Relaxed structures: Ag(111) on Li3PO4(110) (lithiophosphate structure)

The metal film is strained to fit the substrate, and the learned potential PET-MAD placed it. DFT then relaxed the substrate's upper half and the film's two nearest planes, with the rest of the film rigid.

The substrate's slab alone (54 Li, 72 O and 18 P atoms), relaxed in r2SCAN+rVV10:
144
Lattice="0 4.8141 0 -23.934 0 0 0 0 31.4601" pbc="T T F"
O -16.653 0.496 5.542
O -8.675 0.496 5.542
O -0.697 0.496 5.542
Li -16.385 2.362 5.5
Li -8.407 2.362 5.5
Li -0.429 2.362 5.5
Li -22.844 4.763 5.764
Li -14.866 4.763 5.764
Li -6.888 4.763 5.764
O -22.595 2.904 5.896
O -14.617 2.904 5.896
O -6.638 2.904 5.896
O -19.037 0.528 6.429
O -11.059 0.528 6.429
O -3.081 0.528 6.429
Li -19.303 2.373 6.387
Li -11.325 2.373 6.387
Li -3.347 2.373 6.387
O -17.655 3.248 6.589
O -9.677 3.248 6.589
O -1.699 3.248 6.589
P -17.619 4.804 6.629
P -9.641 4.804 6.629
P -1.663 4.804 6.629
O -22.09 0.833 7.226
O -14.112 0.833 7.226
O -6.134 0.833 7.226
P -22.111 2.376 7.259
P -14.133 2.376 7.259
P -6.155 2.376 7.259
Li -20.424 0.008 7.633
Li -12.446 0.008 7.633
Li -4.468 0.008 7.633
O -20.682 2.889 7.559
O -12.704 2.889 7.559
O -4.726 2.889 7.559
O -17.099 0.432 8.03
O -9.121 0.432 8.03
O -1.143 0.432 8.03
Li -16.983 2.416 8.252
Li -9.005 2.416 8.252
Li -1.027 2.416 8.252
O -23.074 2.849 8.376
O -15.096 2.849 8.376
O -7.118 2.849 8.376
Li -23.239 0.006 8.583
Li -15.261 0.006 8.583
Li -7.283 0.006 8.583
Li -19.883 2.405 9.32
Li -11.905 2.405 9.32
Li -3.927 2.405 9.32
O -20.053 0.448 9.508
O -12.075 0.448 9.508
O -4.097 0.448 9.508
Li -18.162 4.809 9.596
Li -10.184 4.809 9.596
Li -2.206 4.809 9.596
O -18.017 2.87 9.833
O -10.039 2.87 9.833
O -2.061 2.87 9.833
Li -22.689 2.399 10.225
Li -14.711 2.399 10.225
Li -6.733 2.399 10.225
O -22.441 0.468 10.342
O -14.463 0.468 10.342
O -6.485 0.468 10.342
O -21.027 3.226 10.638
O -13.049 3.226 10.638
O -5.071 3.226 10.638
P -21.008 4.768 10.616
P -13.03 4.768 10.616
P -5.052 4.768 10.616
O -17.513 0.819 11.192
O -9.535 0.819 11.192
O -1.557 0.819 11.192
P -17.531 2.361 11.214
P -9.553 2.361 11.214
P -1.575 2.361 11.214
O -16.098 2.875 11.488
O -8.12 2.875 11.488
O -0.142 2.875 11.488
Li -23.828 4.806 11.605
Li -15.851 4.806 11.605
Li -7.872 4.806 11.605
O -20.524 0.462 11.998
O -12.546 0.462 11.998
O -4.568 0.462 11.998
Li -20.375 2.401 12.234
Li -12.397 2.401 12.234
Li -4.419 2.401 12.234
O -18.485 2.853 12.323
O -10.507 2.853 12.323
O -2.529 2.853 12.323
Li -18.655 4.811 12.51
Li -10.677 4.811 12.51
Li -2.699 4.811 12.51
Li -23.279 2.411 13.247
Li -15.301 2.411 13.247
Li -7.323 2.411 13.247
O -23.446 0.441 13.456
O -15.468 0.441 13.456
O -7.49 0.441 13.456
Li -21.557 0.005 13.577
Li -13.579 0.005 13.577
Li -5.601 0.005 13.577
O -21.44 2.837 13.796
O -13.463 2.837 13.796
O -5.484 2.837 13.796
Li -18.113 2.412 14.197
Li -10.136 2.412 14.197
Li -2.158 2.412 14.197
O -17.859 0.478 14.277
O -9.881 0.478 14.277
O -1.903 0.478 14.277
O -16.449 3.237 14.605
O -8.471 3.237 14.605
O -0.493 3.237 14.605
P -16.428 4.781 14.574
P -8.45 4.781 14.574
P -0.472 4.781 14.574
O -20.886 0.84 15.237
O -12.908 0.84 15.237
O -4.93 0.84 15.237
P -20.922 2.396 15.197
P -12.944 2.396 15.197
P -4.966 2.396 15.197
O -19.504 2.934 15.399
O -11.526 2.934 15.399
O -3.548 2.934 15.399
Li -19.237 4.778 15.45
Li -11.259 4.778 15.45
Li -3.281 4.778 15.45
O -23.921 0.491 15.937
O -15.943 0.491 15.937
O -7.965 0.491 15.937
Li -23.675 2.353 16.072
Li -15.697 2.353 16.072
Li -7.719 2.353 16.072
O -21.888 2.901 16.282
O -13.91 2.901 16.282
O -5.932 2.901 16.282
Li -22.15 4.766 16.332
Li -14.172 4.766 16.332
Li -6.194 4.766 16.332

The strained film alone (64 Ag atoms), relaxed in r2SCAN+rVV10:
64
Lattice="0 4.8141 0 -23.934 0 0 0 0 31.4601" pbc="T T F"
Ag -23.583 0.488 18.618
Ag -20.591 0.488 18.618
Ag -17.599 0.488 18.618
Ag -14.608 0.488 18.618
Ag -11.616 0.488 18.618
Ag -8.624 0.488 18.618
Ag -5.632 0.488 18.618
Ag -2.641 0.488 18.618
Ag -22.087 2.895 18.618
Ag -19.095 2.895 18.618
Ag -16.104 2.895 18.618
Ag -13.112 2.895 18.618
Ag -10.12 2.895 18.618
Ag -7.128 2.895 18.618
Ag -4.137 2.895 18.618
Ag -1.145 2.895 18.618
Ag -23.583 2.183 20.966
Ag -20.591 2.183 20.966
Ag -17.599 2.183 20.966
Ag -14.608 2.183 20.966
Ag -11.616 2.183 20.966
Ag -8.624 2.183 20.966
Ag -5.632 2.183 20.966
Ag -2.641 2.183 20.966
Ag -22.087 4.59 20.966
Ag -19.095 4.59 20.966
Ag -16.104 4.59 20.966
Ag -13.112 4.59 20.966
Ag -10.12 4.59 20.966
Ag -7.128 4.59 20.966
Ag -4.137 4.59 20.966
Ag -1.145 4.59 20.966
Ag -22.084 1.443 23.275
Ag -19.092 1.443 23.275
Ag -16.1 1.443 23.275
Ag -13.108 1.443 23.275
Ag -10.117 1.443 23.275
Ag -7.125 1.443 23.275
Ag -4.133 1.443 23.275
Ag -1.141 1.443 23.275
Ag -23.579 3.85 23.275
Ag -20.588 3.85 23.275
Ag -17.596 3.85 23.275
Ag -14.604 3.85 23.275
Ag -11.613 3.85 23.275
Ag -8.621 3.85 23.275
Ag -5.629 3.85 23.275
Ag -2.637 3.85 23.275
Ag -23.579 0.641 25.628
Ag -20.588 0.641 25.628
Ag -17.596 0.641 25.628
Ag -14.604 0.641 25.628
Ag -11.612 0.641 25.628
Ag -8.621 0.641 25.628
Ag -5.629 0.641 25.628
Ag -2.637 0.641 25.628
Ag -22.084 3.047 25.628
Ag -19.092 3.047 25.628
Ag -16.1 3.047 25.628
Ag -13.108 3.047 25.628
Ag -10.117 3.047 25.628
Ag -7.125 3.047 25.628
Ag -4.133 3.047 25.628
Ag -1.141 3.047 25.628
